Relaxed surfaces of W2Se13Bi3Al3 (P312)

Miller indices refer to the conventional cell with roughly a = 6.6 Å, c = 25.5 Å. A slab's termination, or an adsorbate's site, needn't be the most stable one. Unless it was free, the lattice is the bulk crystal's, which may come from another functional.

A (0001) slab (6 Al, 6 Bi, 26 Se and 4 W atoms), relaxed in r2SCAN+rVV10 with the first 21 atoms held:
42
Lattice="6.6629 0 0 -3.3314 5.7702 0 0 0 37.9525" pbc="T T F"
Se 0 0 14.1
Se 3.331 1.923 14.097
Se 0 3.847 14.131
Bi 2.218 0.007 15.803
Bi 5.548 1.918 15.803
Bi 2.228 3.846 15.803
Se 1.107 1.927 17.918
Se -2.216 3.848 17.918
Se 1.109 5.766 17.918
Al 0 0 19.559
Al 3.331 1.923 19.56
Al 0 3.847 19.556
Se 2.221 0 20.721
Se -1.111 1.923 20.721
Se 2.221 3.847 20.721
Se 4.442 0 23.958
Se 1.111 1.923 23.958
Se -2.221 3.847 23.958
Al 0 0 25.12
Al 3.331 1.923 25.119
Al 0 3.847 25.123
Se 1.665 0.961 7.366
Se 4.998 0.961 7.366
Se 0 3.847 7.365
Se 3.331 3.848 7.366
W 0 0 9.022
W 3.332 0.003 9.019
W 1.668 2.884 9.019
W 4.995 2.884 9.019
Se 1.666 0.961 10.679
Se 4.997 0.962 10.679
Se 0 3.847 10.66
Se 3.331 3.847 10.679
Se 2.221 0 26.761
Se -1.11 1.924 26.761
Se 2.221 3.847 26.761
Bi 4.442 0 28.88
Bi 1.11 1.923 28.88
Bi -2.221 3.847 28.88
Se 0 0 30.572
Se 3.331 1.923 30.572
Se 0 3.847 30.572
